Relaxed crystal structures

La2GaAlO6 (C2/m), relaxed in r2SCAN:
{"group": "I2/m", "cell": {"a": 5.46, "b": 5.424, "c": 7.66, "beta": 89.94}, "sites": [["La", "4i", 0.5029, 0, 0.2501], ["Al", "2a", 0, 0, 0], ["Ga", "2c", 0, 0, 0.5], ["O", "4i", 0.0578, 0, 0.2454], ["O", "8j", 0.2451, 0.2458, 0.9696]]}

La2CoAlO6 (R-3), relaxed in r2SCAN:
{"group": "R-3", "cell": {"a": 5.378, "c": 13.07}, "sites": [["La", "6c", 0, 0, 0.2502], ["Al", "3a", 0, 0, 0], ["Co", "3b", 0, 0, 0.5], ["O", "18f", 0.5376, 0.0018, 0.2504]]}

La2AlRhO6 (P21/c), relaxed in r2SCAN:
{"group": "P2_1/n", "cell": {"a": 5.517, "b": 5.472, "c": 7.755, "beta": 89.8}, "sites": [["La", "4e", 0.9948, 0.0261, 0.2501], ["Al", "2c", 0, 0.5, 0], ["Rh", "2b", 0.5, 0, 0], ["O", "4e", 0.0705, 0.4918, 0.2403], ["O", "4e", 0.7318, 0.2871, 0.0379], ["O", "4e", 0.211, 0.2291, 0.9618]]}

La2BeGeO6 (Fm-3m), relaxed in HSEsol:
{"group": "Fm-3m", "cell": {"a": 7.447}, "sites": [["La", "8c", 0.25, 0.25, 0.25], ["Ge", "4a", 0, 0, 0], ["Be", "4b", 0.5, 0.5, 0.5], ["O", "24e", 0.2508, 0, 0]]}

La2CoScO6 (P21/c), relaxed in r2SCAN:
{"group": "P2_1/n", "cell": {"a": 5.551, "b": 5.529, "c": 7.822, "beta": 89.7}, "sites": [["La", "4e", 0.9941, 0.0244, 0.2487], ["Co", "2c", 0, 0.5, 0], ["Sc", "2b", 0.5, 0, 0], ["O", "4e", 0.0704, 0.4899, 0.2404], ["O", "4e", 0.7331, 0.2857, 0.0376], ["O", "4e", 0.2128, 0.231, 0.9625]]}

La2CoAlO6 (P21/c), no spin, relaxed in r2SCAN:
{"group": "P2_1/c", "cell": {"a": 7.657, "b": 5.351, "c": 5.34, "beta": 90.51}, "sites": [["La", "4e", 0.25, 1.0005, 0.0052], ["Al", "2c", 0, 0.5, 0], ["Co", "2d", 0.5, 0.5, 0], ["O", "4e", 0.2502, 0.0244, 0.4997], ["O", "4e", 0.0104, 0.7687, 0.2313], ["O", "4e", 0.4861, 0.7078, 0.2922]]}

La2AlRhO6 (R-3), relaxed in r2SCAN:
{"group": "R-3", "cell": {"a": 5.54, "c": 13.163}, "sites": [["La", "6c", 0, 0, 0.25], ["Al", "3a", 0, 0, 0], ["Rh", "3b", 0, 0, 0.5], ["O", "18f", 0.5722, 0.0149, 0.2518]]}

La2AlRhO6 (P21/m), relaxed in r2SCAN:
{"group": "P2_1/m", "cell": {"a": 5.483, "b": 7.754, "c": 5.523, "beta": 89.98}, "sites": [["La", "2e", 0.025, 0.25, 0.9858], ["La", "2e", 0.5256, 0.25, 0.4982], ["Al", "2b", 0.5, 0, 0], ["Rh", "2c", 0, 0, 0.5], ["O", "2e", 0.4953, 0.25, 0.0614], ["O", "2e", 0.9791, 0.25, 0.4093], ["O", "4f", 0.2883, 0.0392, 0.7301], ["O", "4f", 0.2311, 0.9658, 0.2119]]}

La2AlRhO6 (Pmc21), relaxed in r2SCAN:
{"group": "Pmc2_1", "cell": {"a": 15.528, "b": 5.5, "c": 5.484}, "sites": [["La", "2a", 0, 0.7504, 0.988], ["La", "4c", 0.2415, 0.7474, 0.0059], ["La", "2b", 0.5, 0.7592, 0.9112], ["Al", "4c", 0.1193, 0.2493, -0.0095], ["Rh", "4c", 0.3702, 0.2501, -0.0338], ["O", "2a", 0, 0.7006, 0.4879], ["O", "4c", 0.2402, 0.813, 0.4743], ["O", "2b", 0.5, 0.6651, 0.4675], ["O", "4c", 0.1325, 0.4965, 0.2413], ["O", "4c", 0.1071, 0.0001, 0.7376], ["O", "4c", 0.3459, 0.4468, 0.2699], ["O", "4c", 0.3932, 0.0574, 0.6589]]}
